Relaxed crystal structures

Sr9Cu2Zn4O14 (C2/m), relaxed in r2SCAN:
{"group": "C2/m", "cell": {"a": 22.109, "b": 3.614, "c": 11.298, "beta": 98.62}, "sites": [["Sr", "2a", 0, 0, 0], ["Sr", "4i", 0.0096, 0, 0.3087], ["Sr", "4i", 0.1866, 0, 0.3977], ["Sr", "4i", 0.1862, 0, 0.7251], ["Sr", "4i", 0.1934, 0, 0.0703], ["Cu", "4i", 0.3933, 0, 0.1238], ["Zn", "4i", 0.3899, 0, 0.7972], ["Zn", "4i", 0.3975, 0, 0.4616], ["O", "4i", 0.0811, 0, 0.5906], ["O", "4i", 0.0936, 0, 0.1437], ["O", "4i", 0.2974, 0, 0.7689], ["O", "4i", 0.3033, 0, 0.4297], ["O", "4i", 0.3095, 0, 0.0986], ["O", "4i", 0.4114, 0, 0.6355], ["O", "4i", 0.4748, 0, 0.1497]]}

ZnMoO4 (P2/c), relaxed in r2SCAN:
{"group": "P2/c", "cell": {"a": 4.677, "b": 5.742, "c": 4.869, "beta": 90.12}, "sites": [["Zn", "2e", 0, 0.1873, 0.25], ["Mo", "2f", 0.5, 0.6898, 0.25], ["O", "4g", 0.2444, 0.1233, 0.5942], ["O", "4g", 0.2825, 0.3945, 0.0598]]}

KZn2(BO3)Cl2 (R32), relaxed in r2SCAN:
{"group": "R32", "cell": {"a": 4.948, "c": 26.383}, "sites": [["K", "3a", 0, 0, 0], ["Zn", "6c", 0, 0, 0.1944], ["B", "3b", 0, 0, 0.5], ["O", "9e", 0.2774, 0, 0.5], ["Cl", "6c", 0, 0, 0.2798]]}

KZn2(BO3)F2 (R32), relaxed in r2SCAN:
{"group": "R32", "cell": {"a": 4.923, "c": 16.621}, "sites": [["K", "3a", 0, 0, 0], ["Zn", "6c", 0, 0, 0.2142], ["B", "3b", 0, 0, 0.5], ["O", "9e", 0.2797, 0, 0.5], ["F", "6c", 0, 0, 0.3262]]}

Na2Zn2O3 (P21/c), relaxed in r2SCAN:
{"group": "P2_1/c", "cell": {"a": 5.782, "b": 5.88, "c": 5.925, "beta": 118.13}, "sites": [["Na", "4e", 0.1383, 0.1565, 0.4037], ["Zn", "4e", 0.3406, 0.6233, 0.5786], ["O", "2a", 0, 0, 0], ["O", "4e", 0.3586, 0.5886, 0.2453]]}

Na2ZnO2 (P21/c), relaxed in r2SCAN:
{"group": "P2_1/c", "cell": {"a": 7.701, "b": 5.951, "c": 5.67, "beta": 95.09}, "sites": [["Na", "4e", 0.0271, 0.2422, 0.0082], ["Na", "4e", 0.3256, 0.6472, 0.9333], ["Zn", "4e", 0.3647, 0.108, 0.8566], ["O", "4e", 0.1489, 0.5345, 0.2529], ["O", "4e", 0.4395, 0.1208, 0.2017]]}
